Relaxed structures from a DFT study of interstitial H in amorphous In-Ga-Zn oxide (In:Ga:Zn = 2:3:1)

They can include metastable forms and reference structures, such as a clean host or a free molecule. Learned potentials proposed many of the starting structures, and made any amorphous part.

A periodic cell (Ga36HIn24O102Zn12, charge +1), relaxed in r2SCAN:
175
Lattice="12.9499 0 0 0 12.9499 0 0 0 12.9499" pbc="T T T"
O 11.724 9.648 0.018
O 7.849 6.327 0.053
In 11.577 3.196 0.226
O 0.239 6.938 0.194
Ga 0.298 12.868 0.353
O 0.246 1.87 0.548
Zn 9.985 10.391 0.491
O 6.324 8.797 0.611
O 4.981 0.742 0.732
Zn 9.492 5.568 0.745
O 6.735 11.387 0.991
In 6.494 5.158 1.243
O 1.484 11.603 1.187
O 3.07 5.521 1.438
O 10.1 2.059 1.533
O 2.604 2.475 1.549
In 2.995 0.202 1.594
Ga 8.33 2.502 1.568
In 12.202 8.368 1.613
O 9.495 11.989 1.578
O 5.439 3.361 1.678
O 12.093 12.617 1.825
O 12.444 4.29 1.862
In 1.064 5.733 1.913
O 10.345 6.813 1.882
O 1.901 8.441 1.896
Ga 7.779 12.463 1.987
In 3.912 7.708 2.119
O 8.245 4.269 2.189
Ga 6.617 9.813 2.154
O 10.183 9.53 2.278
O 7.43 1.192 2.524
Ga 10.864 0.789 2.619
Zn 5.521 1.434 2.614
O 5.622 6.482 2.558
In 0.748 2.488 2.671
In 3.663 3.937 2.779
O 4.922 9.547 2.825
O 7.699 8.422 3.046
O 12.924 6.955 3.129
Ga 9.495 8.013 3.06
In 0.539 11.655 3.138
O 4.284 12.544 3.14
O 1.626 0.581 3.274
Zn 11.42 5.744 3.28
O 12.813 9.621 3.27
Ga 9.611 11.035 3.322
O 7.635 11.171 3.413
O 12.014 1.875 3.659
O 1.622 4.212 3.664
Ga 1.57 8.735 3.781
Ga 4.072 10.832 3.825
Ga 6.696 7.102 3.904
O 4.405 2.176 4.013
O 10.185 12.705 4.035
Ga 8.467 4.233 4.093
O 3.096 7.676 4.099
O 2.255 10.599 4.189
Zn 3.177 0.749 4.5
O 9.247 2.477 4.472
O 8.08 6.053 4.525
O 10.59 7.536 4.511
O 4.452 4.821 4.586
O 10.271 4.87 4.568
O 9.968 10.115 4.858
O 6.968 3.415 4.966
In 11.177 3.017 5.139
In 11.821 9.207 5.162
Zn 6.891 11.622 5.222
O 12.577 11.643 5.216
Ga 5.141 3.286 5.313
O 5.817 7.666 5.386
O 5.007 11.034 5.394
Ga 1.438 4.364 5.554
In 3.966 6.551 5.611
O 0.844 8.777 5.645
Ga 7.952 1.972 5.677
Ga 9.587 6.491 5.692
Ga 11.042 12.651 5.694
O 6.918 0.496 5.857
O 2.574 3.043 6.068
O 12.579 4.294 6.064
O 2.594 0.153 6.191
O 1.954 6.03 6.167
In 1.413 11.365 6.29
O 11.312 1.381 6.49
O 8.758 8.049 6.547
Ga 9.422 9.982 6.613
O 7.582 10.314 6.601
Ga 6.891 8.392 6.706
Ga 1.103 7.486 6.925
O 10.061 11.829 7.043
O 5.278 2.744 7.081
Ga 4.386 10.716 7.074
Ga 2.356 1.691 7.225
O 11.161 9.448 7.282
H 12.857 1.543 7.398
O 8.618 2.516 7.356
O 9.977 5.851 7.4
O 2.703 10.253 7.433
Zn 5.849 0.783 7.477
O 12.345 7.045 7.511
O 4.431 5.961 7.602
Ga 12.072 5.165 7.684
O 5.457 9.275 7.679
O 0.626 1.762 8.029
Ga 4.939 4.24 8.193
O 6.982 7.221 8.224
O 0.505 11.762 8.184
O 5.206 12.006 8.165
Zn 6.715 10.729 8.34
In 10.407 1.928 8.355
O 2.126 7.789 8.425
Ga 8.794 6.926 8.483
In 11.504 11.233 8.496
O 0.713 4.904 8.656
O 3.077 1.108 8.823
O 11.335 3.776 8.817
Ga 7.588 2.717 8.91
Ga 11.601 8.068 8.924
O 3.343 3.862 9.007
O 7.054 0.954 9.076
In 2.518 5.815 9.086
In 5.06 7.714 9.056
O 11.333 0.353 9.332
O 6.445 4.091 9.256
O 9.73 8.419 9.271
In 2.083 9.726 9.46
In 1.124 0.235 9.614
O 12.667 9.461 9.626
O 8.042 10.949 9.624
Zn 0.237 3.43 9.773
Zn 4.324 12.704 9.915
O 9.074 2.835 10.027
O 8.659 5.863 10.033
O 4.017 9.169 10.124
Ga 3.249 2.483 10.188
O 2.56 11.745 10.238
O 4.527 6.077 10.256
O 11.664 6.658 10.273
Ga 7.49 12.608 10.332
Ga 9.227 9.784 10.42
In 10.379 4.792 10.478
O 10.704 10.938 10.568
O 1.351 2.119 10.688
In 6.689 5.687 10.723
O 4.734 1.611 10.825
O 6.506 7.885 10.997
O 1.852 6.166 11.088
O 5.907 12.065 11.08
Ga 10.841 12.899 11.076
O 8.913 0.175 11.346
Ga 0.057 6.111 11.445
Ga 12.49 10.203 11.41
O 12.399 4.338 11.492
O 1.372 9.693 11.639
O 12.616 12.21 11.649
Ga 9.074 2.071 11.731
O 10.888 1.665 11.841
O 3.192 3.474 11.981
In 4.882 9.101 11.982
In 3.59 5.606 12.177
O 8.904 9.324 12.163
Zn 2.4 11.326 12.193
O 5.649 4.751 12.311
O 9.824 4.168 12.459
Ga 7.611 8.07 12.492
O 2.22 0.45 12.576
Ga 1.903 2.289 12.635
In 5.298 2.584 12.571
O 7.591 2.377 12.803
Ga 5.443 12.101 12.843
O 3.706 7.645 12.912
Zn 1.801 8.28 12.872
O 4.126 10.841 12.9

A periodic cell (Ga36HIn24O102Zn12, charge +1), relaxed in HSE06:
175
Lattice="12.9499 0 0 0 12.9499 0 0 0 12.9499" pbc="T T T"
O 11.727 9.617 0.01
O 7.851 6.334 0.116
In 11.602 3.164 0.193
O 0.237 6.933 0.197
Ga 0.271 12.834 0.364
O 0.259 1.806 0.512
Zn 9.982 10.358 0.486
O 6.33 8.817 0.593
O 4.979 0.74 0.729
Zn 9.504 5.571 0.778
O 6.709 11.395 1.01
O 1.472 11.606 1.19
In 6.493 5.155 1.26
O 3.046 5.508 1.444
O 10.112 2.047 1.524
O 2.607 2.447 1.543
In 2.982 0.196 1.591
Ga 8.35 2.503 1.561
In 12.2 8.362 1.615
O 9.481 11.965 1.563
O 5.424 3.37 1.67
O 12.552 4.191 1.765
In 1.036 5.69 1.887
O 10.358 6.826 1.922
O 1.909 8.459 1.905
O 12.088 12.605 1.854
Ga 7.779 12.46 1.983
In 3.892 7.694 2.134
Ga 6.597 9.817 2.146
O 8.241 4.26 2.197
O 10.187 9.531 2.283
O 7.432 1.193 2.494
Ga 10.883 0.808 2.633
Zn 5.522 1.444 2.594
In 0.75 2.475 2.64
O 5.62 6.493 2.552
In 3.647 3.925 2.772
O 4.908 9.543 2.821
O 7.688 8.44 3.041
O 0.005 6.945 3.111
Ga 9.481 8.036 3.069
In 0.546 11.641 3.141
O 4.253 12.527 3.129
O 1.613 0.574 3.264
O 12.809 9.61 3.272
Ga 9.615 11.053 3.305
O 7.639 11.184 3.413
Zn 11.4 5.907 3.458
O 12.023 1.902 3.656
O 1.624 4.184 3.658
Ga 1.563 8.721 3.787
Ga 4.055 10.821 3.825
Ga 6.687 7.121 3.897
O 4.416 2.176 4.006
O 10.192 12.72 4.029
Ga 8.48 4.251 4.096
O 3.095 7.675 4.109
O 2.241 10.588 4.204
Zn 3.171 0.75 4.48
O 9.252 2.5 4.482
O 8.085 6.076 4.494
O 10.575 7.557 4.536
O 4.439 4.816 4.575
O 10.27 4.881 4.615
O 9.992 10.151 4.844
O 6.981 3.443 4.973
In 11.183 3.025 5.134
In 11.823 9.244 5.17
Zn 6.875 11.649 5.214
O 12.586 11.642 5.221
Ga 5.153 3.292 5.297
O 5.81 7.657 5.387
O 4.988 11.04 5.391
Ga 1.46 4.356 5.535
In 3.967 6.54 5.606
O 0.816 8.732 5.636
Ga 7.958 2 5.684
Ga 9.517 6.545 5.728
Ga 11.044 12.655 5.688
O 6.923 0.527 5.851
O 2.591 3.049 6.074
O 12.604 4.279 6.062
O 2.583 0.165 6.18
O 1.957 6.021 6.161
In 1.413 11.392 6.302
O 11.311 1.39 6.481
O 8.71 8.133 6.452
Ga 9.407 9.996 6.582
O 7.569 10.365 6.603
Ga 6.875 8.428 6.692
Ga 1.088 7.461 6.924
O 10.078 11.821 7.032
O 5.292 2.768 7.067
Ga 4.38 10.721 7.075
Ga 2.359 1.698 7.215
O 11.145 9.439 7.279
H 12.863 1.525 7.388
O 8.628 2.513 7.368
O 9.86 5.904 7.42
O 2.692 10.27 7.437
Zn 5.867 0.796 7.476
O 12.336 6.995 7.532
O 4.442 5.974 7.602
Ga 12.168 5.12 7.702
O 5.448 9.285 7.681
O 0.632 1.746 8.014
Ga 4.952 4.249 8.181
O 6.992 7.27 8.22
O 0.482 11.778 8.178
O 5.2 12.018 8.155
In 10.419 1.943 8.346
Zn 6.714 10.753 8.333
O 2.096 7.776 8.429
In 11.496 11.223 8.49
Ga 8.759 6.906 8.559
O 0.774 4.867 8.674
O 3.091 1.125 8.81
O 11.335 3.8 8.807
Ga 7.602 2.727 8.917
Ga 11.585 8.051 8.924
O 3.377 3.88 9.024
O 7.06 0.968 9.084
In 2.546 5.825 9.111
In 5.086 7.711 9.06
O 6.46 4.107 9.243
O 11.294 0.352 9.315
O 9.719 8.406 9.278
In 2.098 9.702 9.462
In 1.173 0.23 9.575
O 12.657 9.444 9.623
O 8.02 10.945 9.646
Zn 0.25 3.424 9.81
Zn 4.338 12.712 9.915
O 9.088 2.847 10.029
O 8.635 5.854 10.1
O 4.019 9.132 10.13
Ga 3.262 2.494 10.186
O 2.566 11.73 10.205
O 4.521 6.088 10.267
O 11.662 6.645 10.282
Ga 7.493 12.616 10.336
Ga 9.222 9.784 10.414
In 10.381 4.798 10.488
O 10.698 10.931 10.544
O 1.375 2.085 10.676
In 6.66 5.662 10.744
O 4.743 1.634 10.828
O 6.497 7.846 11.015
O 1.853 6.152 11.1
O 5.912 12.099 11.089
Ga 10.841 12.895 11.058
O 8.918 0.179 11.34
Ga 12.486 10.188 11.403
O 12.41 4.329 11.473
Ga 0.059 6.104 11.451
O 1.372 9.688 11.627
Ga 9.078 2.065 11.722
O 12.585 12.181 11.669
O 10.886 1.661 11.825
O 3.182 3.465 11.987
In 4.872 9.066 11.989
O 8.901 9.302 12.148
In 3.579 5.593 12.193
Zn 2.402 11.327 12.171
O 5.639 4.752 12.331
O 9.873 4.192 12.474
Ga 7.609 8.053 12.497
O 2.267 0.416 12.565
Ga 1.92 2.241 12.626
In 5.292 2.582 12.579
O 7.609 2.4 12.797
Ga 5.432 12.095 12.843
O 3.703 7.625 12.93
Zn 1.798 8.281 12.885
O 4.131 10.823 12.86

A periodic cell (Ga36HIn24O102Zn12, charge +1), relaxed in r2SCAN:
175
Lattice="12.9499 0 0 0 12.9499 0 0 0 12.9499" pbc="T T T"
O 11.716 9.643 0.018
In 11.689 3.103 0.116
O 7.954 6.366 0.18
O 0.213 6.896 0.161
Ga 0.062 12.761 0.414
O 0.343 1.667 0.489
Zn 9.952 10.347 0.464
O 6.294 8.766 0.601
O 5.16 0.825 0.757
Zn 9.601 5.527 0.782
O 6.695 11.387 0.852
O 1.436 11.718 1.131
In 6.573 5.234 1.315
O 3.079 5.512 1.431
O 10.145 2.053 1.508
O 9.447 11.955 1.488
In 3.022 0.23 1.632
O 2.655 2.451 1.556
Ga 8.38 2.513 1.621
In 12.192 8.336 1.596
O 12.657 4.125 1.658
O 5.525 3.451 1.8
In 1.058 5.691 1.864
O 10.412 6.809 1.941
O 1.879 8.445 1.861
Ga 7.734 12.472 1.851
O 11.999 12.545 1.937
In 3.896 7.716 2.099
Ga 6.572 9.853 2.097
O 8.328 4.292 2.206
O 10.172 9.525 2.261
O 7.468 1.175 2.527
In 0.778 2.475 2.612
O 5.589 6.5 2.602
Ga 10.844 0.847 2.683
Zn 5.538 1.281 2.735
In 3.703 3.954 2.785
O 4.895 9.546 2.799
Ga 9.466 8.021 3.043
O 7.682 8.466 3.014
O 4.396 12.496 2.999
O 0.039 6.929 3.133
O 12.811 9.605 3.24
Ga 9.568 11.062 3.246
In 0.565 11.647 3.162
O 1.656 0.584 3.321
O 7.583 11.2 3.322
O 12.056 1.901 3.637
O 1.66 4.185 3.648
Zn 11.431 5.963 3.569
Ga 1.55 8.703 3.758
Ga 4.057 10.87 3.777
Ga 6.683 7.175 3.899
O 10.104 12.728 4.015
O 4.428 2.164 4.051
Ga 8.524 4.285 4.099
O 3.072 7.652 4.077
O 2.246 10.596 4.158
O 9.289 2.499 4.395
O 8.094 6.118 4.463
O 10.567 7.587 4.538
O 4.423 4.795 4.641
Zn 2.894 1.161 4.729
O 10.281 4.907 4.665
O 9.984 10.212 4.815
O 7.07 3.469 5.027
In 11.212 3.023 5.125
In 11.82 9.277 5.146
Zn 6.869 11.693 5.146
O 12.555 11.6 5.208
Ga 5.255 3.299 5.278
O 5.005 11.05 5.335
O 5.785 7.688 5.383
Ga 1.473 4.324 5.52
In 3.96 6.564 5.605
O 0.823 8.734 5.618
Ga 8.053 1.967 5.66
Ga 9.492 6.586 5.743
Ga 10.989 12.597 5.656
O 6.922 0.556 5.835
O 2.388 2.824 6.022
O 12.616 4.308 6.024
O 1.966 5.985 6.179
O 2.54 0.163 6.323
In 1.391 11.387 6.317
O 11.25 1.334 6.353
O 8.669 8.186 6.376
Ga 9.377 10.002 6.543
O 7.546 10.419 6.553
Ga 6.855 8.453 6.68
Ga 1.077 7.449 6.898
O 5.269 2.786 7.045
Ga 4.378 10.706 6.994
O 10.045 11.802 7.054
O 11.116 9.396 7.247
O 8.762 2.435 7.343
Zn 5.775 0.855 7.427
Ga 2.187 1.659 7.429
O 9.798 5.951 7.437
O 2.708 10.239 7.402
O 12.313 6.983 7.485
O 4.436 5.999 7.611
Ga 12.211 5.116 7.68
O 5.446 9.304 7.664
O 5.196 12.025 8.07
Ga 4.977 4.265 8.172
O 6.979 7.289 8.208
O 0.482 11.663 8.211
O 0.575 1.795 8.324
In 10.683 1.903 8.259
Zn 6.72 10.789 8.271
O 2.061 7.782 8.419
In 11.477 11.155 8.478
Ga 8.722 6.908 8.605
O 11.322 3.836 8.725
O 0.796 4.885 8.669
Ga 7.733 2.778 8.838
O 3.281 1.134 8.899
Ga 11.536 8.017 8.89
O 3.379 3.868 8.988
O 6.922 1.1 9.119
O 6.568 4.175 9.117
In 2.571 5.833 9.09
In 5.083 7.739 9.066
O 11.358 0.283 9.35
O 9.672 8.438 9.262
In 2.027 9.705 9.425
O 12.587 9.41 9.626
In 0.92 0.219 9.691
Zn 0.364 3.322 9.695
O 7.9 10.963 9.7
Zn 4.138 12.444 9.72
O 9.144 2.865 10.034
H 5.742 1.687 10.144
O 4.002 9.191 10.101
Ga 3.326 2.509 10.21
O 8.652 5.884 10.156
O 11.658 6.621 10.248
O 2.402 11.716 10.199
O 4.539 6.071 10.258
Ga 7.386 12.663 10.317
In 10.399 4.763 10.444
Ga 9.148 9.794 10.413
O 10.631 10.929 10.564
O 5.109 2.138 10.747
In 6.663 5.645 10.723
O 1.483 2.073 10.796
O 6.503 7.851 11.005
O 5.709 12.316 10.995
Ga 10.734 12.839 11.046
O 1.873 6.132 11.096
O 8.826 0.223 11.3
O 12.442 4.255 11.371
Ga 0.069 6.043 11.401
Ga 12.471 10.146 11.396
O 1.354 9.677 11.623
O 12.584 12.169 11.64
Ga 9.09 2.113 11.739
O 10.878 1.568 11.856
O 3.328 3.411 12.018
In 4.864 9.08 11.975
O 8.873 9.306 12.149
In 3.608 5.578 12.197
Zn 2.363 11.37 12.19
O 5.692 4.841 12.391
O 2.762 0.429 12.507
O 9.927 4.151 12.459
Ga 7.605 8.038 12.507
Ga 2.046 2.14 12.637
In 5.4 2.683 12.745
O 7.651 2.454 12.846
Zn 1.781 8.243 12.835
O 4.107 10.824 12.84
Ga 5.333 12.174 12.798
O 3.685 7.631 12.893

A periodic cell (Ga36HIn24O102Zn12, charge +1), relaxed in HSE06:
175
Lattice="12.9499 0 0 0 12.9499 0 0 0 12.9499" pbc="T T T"
O 11.726 9.62 0.015
In 11.691 3.096 0.103
O 7.942 6.376 0.205
O 0.222 6.893 0.16
Ga 0.061 12.758 0.419
O 0.345 1.66 0.475
Zn 9.956 10.319 0.465
O 6.306 8.791 0.583
O 5.148 0.831 0.744
Zn 9.588 5.538 0.78
O 6.681 11.401 0.877
O 1.429 11.717 1.14
In 6.563 5.235 1.314
O 3.062 5.501 1.431
O 10.141 2.05 1.514
O 9.445 11.936 1.487
In 3.001 0.228 1.638
O 2.648 2.437 1.557
Ga 8.379 2.511 1.62
O 12.685 4.107 1.62
In 12.197 8.332 1.603
O 5.505 3.468 1.784
In 1.05 5.681 1.849
O 10.408 6.822 1.941
O 1.891 8.447 1.873
Ga 7.745 12.465 1.864
O 12.011 12.556 1.949
In 3.89 7.712 2.113
Ga 6.566 9.855 2.093
O 8.307 4.284 2.211
O 10.181 9.525 2.269
O 7.458 1.172 2.509
In 0.773 2.473 2.595
O 5.597 6.515 2.589
Ga 10.857 0.857 2.687
Zn 5.524 1.266 2.719
In 3.69 3.945 2.776
O 4.893 9.546 2.795
Ga 9.466 8.029 3.042
O 7.683 8.471 3.008
O 4.379 12.483 2.975
O 0.032 6.915 3.103
O 12.816 9.601 3.245
Ga 9.579 11.066 3.244
In 0.567 11.64 3.165
O 1.643 0.587 3.319
O 7.595 11.201 3.331
O 12.053 1.934 3.627
O 1.655 4.166 3.644
Zn 11.413 5.982 3.569
Ga 1.561 8.712 3.766
Ga 4.053 10.868 3.772
Ga 6.686 7.181 3.892
O 4.427 2.165 4.043
O 10.124 12.731 4.011
Ga 8.523 4.287 4.099
O 3.081 7.656 4.087
O 2.245 10.594 4.155
O 9.284 2.51 4.416
O 8.097 6.121 4.45
O 10.56 7.595 4.54
O 4.415 4.789 4.624
Zn 2.868 1.189 4.729
O 10.28 4.906 4.661
O 10.011 10.229 4.816
O 7.071 3.48 5.036
In 11.209 3.03 5.12
In 11.826 9.276 5.148
O 12.573 11.61 5.213
Zn 6.866 11.698 5.156
Ga 5.257 3.301 5.262
O 4.993 11.055 5.332
O 5.79 7.67 5.383
Ga 1.47 4.322 5.51
In 3.963 6.55 5.596
O 0.808 8.697 5.607
Ga 8.051 1.984 5.677
Ga 9.474 6.6 5.74
Ga 10.998 12.599 5.655
O 6.931 0.567 5.843
O 2.38 2.83 6.027
O 12.617 4.298 6.028
O 1.968 5.979 6.17
O 2.532 0.181 6.326
O 11.243 1.344 6.346
O 8.656 8.205 6.343
In 1.383 11.426 6.344
Ga 9.383 10.005 6.531
O 7.551 10.422 6.56
Ga 6.851 8.46 6.671
Ga 1.073 7.434 6.9
O 5.261 2.8 7.031
Ga 4.369 10.705 6.99
O 10.061 11.799 7.048
O 11.116 9.4 7.245
Zn 5.785 0.861 7.431
Ga 2.197 1.672 7.435
O 8.759 2.43 7.364
O 9.76 5.968 7.428
O 2.692 10.262 7.408
O 12.318 6.966 7.513
O 4.44 6.002 7.603
Ga 12.239 5.098 7.689
O 5.434 9.301 7.653
O 5.192 12.02 8.065
In 10.685 1.909 8.247
Ga 4.978 4.269 8.162
O 6.986 7.324 8.214
O 0.457 11.689 8.214
O 0.592 1.791 8.336
Zn 6.713 10.783 8.27
O 2.058 7.774 8.419
In 11.472 11.155 8.478
Ga 8.715 6.907 8.619
O 11.313 3.84 8.723
O 0.817 4.873 8.675
O 3.289 1.143 8.902
Ga 7.735 2.784 8.855
Ga 11.542 8.008 8.91
O 3.395 3.879 9
O 6.919 1.109 9.13
O 6.564 4.18 9.112
In 2.577 5.834 9.104
In 5.088 7.733 9.057
O 11.338 0.298 9.34
O 9.68 8.43 9.27
In 2.046 9.688 9.434
O 12.59 9.408 9.632
In 0.947 0.219 9.681
Zn 0.372 3.316 9.709
O 7.889 10.959 9.706
Zn 4.145 12.446 9.719
O 9.137 2.88 10.052
O 4.009 9.164 10.102
H 5.745 1.692 10.163
Ga 3.337 2.517 10.214
O 8.641 5.873 10.16
O 2.402 11.707 10.185
O 4.535 6.081 10.256
O 11.659 6.61 10.264
Ga 7.386 12.662 10.316
In 10.396 4.764 10.447
Ga 9.152 9.799 10.405
O 10.631 10.935 10.545
In 6.65 5.64 10.718
O 1.506 2.059 10.796
O 5.114 2.143 10.758
O 6.495 7.83 11.014
O 5.716 12.329 11.004
Ga 10.738 12.845 11.033
O 1.877 6.106 11.103
O 8.829 0.225 11.286
O 12.444 4.245 11.365
Ga 0.072 6.029 11.409
Ga 12.482 10.144 11.399
O 1.362 9.671 11.62
Ga 9.087 2.103 11.738
O 12.572 12.158 11.651
O 10.868 1.561 11.868
O 3.332 3.406 12.026
In 4.86 9.055 11.977
O 8.875 9.295 12.134
In 3.609 5.571 12.201
Zn 2.37 11.364 12.188
O 5.693 4.845 12.387
O 2.754 0.414 12.522
O 9.954 4.169 12.462
Ga 7.604 8.035 12.502
Ga 2.054 2.128 12.637
In 5.404 2.686 12.748
O 7.659 2.46 12.846
Zn 1.785 8.239 12.848
O 4.122 10.813 12.805
Ga 5.332 12.173 12.802
O 3.692 7.616 12.908

A periodic cell (Ga36HIn24O102Zn12, charge +1), relaxed in r2SCAN:
175
Lattice="12.9499 0 0 0 12.9499 0 0 0 12.9499" pbc="T T T"
In 11.621 3.145 0.177
O 7.919 6.372 0.172
O 0.242 6.901 0.19
Ga 0.337 12.8 0.354
O 0.272 1.804 0.548
Zn 9.979 10.4 0.453
O 6.288 8.787 0.626
O 4.991 0.734 0.741
Zn 9.583 5.591 0.795
O 6.734 11.387 0.95
O 1.518 11.486 1.247
In 6.546 5.165 1.259
O 3.067 5.563 1.44
O 10.112 2.029 1.484
H 1.946 9.746 1.533
O 9.49 12.003 1.527
In 3.017 0.153 1.64
O 2.632 2.453 1.563
Ga 8.358 2.511 1.577
In 12.18 8.359 1.567
O 5.459 3.38 1.69
O 12.484 4.207 1.815
O 1.935 8.782 1.755
O 12.113 12.559 1.808
In 1.04 5.615 1.866
O 10.435 6.856 1.939
Ga 7.774 12.484 1.93
In 3.957 7.745 2.057
Ga 6.604 9.844 2.145
O 8.287 4.278 2.189
O 10.17 9.545 2.244
O 7.429 1.2 2.505
Ga 10.875 0.761 2.562
Zn 5.519 1.416 2.636
In 0.76 2.452 2.647
O 5.622 6.486 2.559
In 3.68 3.947 2.769
O 4.905 9.572 2.826
O 7.698 8.457 3.04
O 0.148 7.012 3.085
Ga 9.499 8.055 3.085
In 0.526 11.653 3.179
O 4.29 12.566 3.192
O 1.633 0.559 3.284
O 12.802 9.595 3.258
Ga 9.585 11.044 3.274
O 7.613 11.205 3.377
Zn 11.495 5.948 3.475
O 12.019 1.844 3.607
O 1.632 4.197 3.637
Ga 1.503 8.681 3.813
Ga 6.695 7.136 3.891
Ga 4.054 10.849 3.85
O 4.419 2.191 4.031
O 3.028 7.617 3.955
O 10.184 12.689 3.977
Ga 8.509 4.271 4.084
O 2.241 10.562 4.199
O 9.258 2.509 4.411
O 8.108 6.104 4.47
O 10.628 7.555 4.533
Zn 3.118 0.854 4.585
O 4.439 4.816 4.594
O 10.303 4.91 4.585
O 9.932 10.107 4.803
O 7.032 3.482 5.018
In 11.204 3.028 5.066
In 11.812 9.283 5.183
O 12.544 11.579 5.223
Zn 6.885 11.705 5.194
Ga 5.212 3.306 5.295
O 5.774 7.687 5.362
O 5.013 11.065 5.394
Ga 1.446 4.363 5.522
In 3.944 6.564 5.569
Ga 11.007 12.636 5.646
Ga 8.034 2.013 5.701
Ga 9.542 6.55 5.718
O 0.82 8.749 5.655
O 6.939 0.568 5.85
O 12.589 4.321 6.036
O 2.454 2.978 6.08
O 1.946 6.049 6.121
O 2.423 0.202 6.215
O 11.24 1.366 6.33
In 1.392 11.362 6.315
O 8.691 8.132 6.427
Ga 9.381 9.994 6.564
O 7.55 10.382 6.562
Ga 6.858 8.438 6.679
Ga 1.078 7.466 6.941
O 10.061 11.8 7.004
O 5.281 2.778 7.058
Ga 4.401 10.751 7.073
Ga 2.065 1.71 7.303
O 11.117 9.417 7.265
O 8.76 2.502 7.365
O 9.86 5.917 7.414
O 2.728 10.235 7.387
Zn 5.847 0.856 7.476
O 12.319 7.004 7.518
O 4.417 5.98 7.595
Ga 12.168 5.133 7.695
O 5.464 9.311 7.685
O 5.217 12.055 8.14
In 10.698 1.915 8.249
Ga 4.963 4.245 8.18
O 6.97 7.253 8.2
O 0.47 1.797 8.283
Zn 6.739 10.797 8.301
O 0.532 11.624 8.256
O 2.096 7.798 8.43
Ga 8.745 6.911 8.544
In 11.482 11.19 8.482
O 0.776 4.92 8.704
O 3.076 1.135 8.788
O 11.327 3.841 8.775
Ga 7.712 2.733 8.888
Ga 11.553 8.02 8.932
In 5.065 7.739 9.047
O 7.068 0.999 9.073
O 3.4 3.9 9.071
In 2.567 5.847 9.115
O 6.506 4.098 9.2
O 11.27 0.257 9.319
O 9.694 8.414 9.271
In 2.049 9.776 9.401
In 1.093 0.242 9.623
O 12.615 9.402 9.626
O 8.049 10.97 9.607
Zn 0.322 3.316 9.681
Zn 4.318 12.735 9.873
O 9.122 2.878 10.074
O 8.649 5.882 10.1
O 3.976 9.154 10.12
Ga 3.273 2.462 10.176
O 2.572 11.767 10.213
O 4.531 6.104 10.27
O 11.64 6.618 10.285
Ga 7.482 12.632 10.311
Ga 9.197 9.783 10.42
In 10.367 4.751 10.474
O 10.689 10.911 10.594
In 6.677 5.663 10.695
O 4.742 1.593 10.848
O 1.452 2.098 10.792
O 6.511 7.873 11.013
O 5.898 12.055 11.047
O 1.864 6.285 11.143
Ga 10.82 12.861 11.072
O 8.889 0.158 11.367
O 12.461 4.26 11.434
Ga 0.045 6.032 11.413
Ga 12.477 10.183 11.382
O 1.373 9.69 11.593
O 12.635 12.182 11.638
Ga 9.077 2.041 11.728
O 10.896 1.627 11.819
O 3.256 3.475 12.04
In 4.897 9.11 11.954
Zn 2.433 11.309 12.133
In 3.638 5.568 12.194
O 8.87 9.334 12.164
O 5.701 4.766 12.322
O 9.903 4.213 12.495
Zn 1.808 8.048 12.507
Ga 7.603 8.059 12.522
In 5.325 2.583 12.585
O 2.227 0.368 12.652
Ga 1.953 2.245 12.657
O 7.611 2.399 12.81
Ga 5.438 12.112 12.809
O 3.716 7.638 12.892
O 11.719 9.634 12.945
O 4.131 10.832 12.898
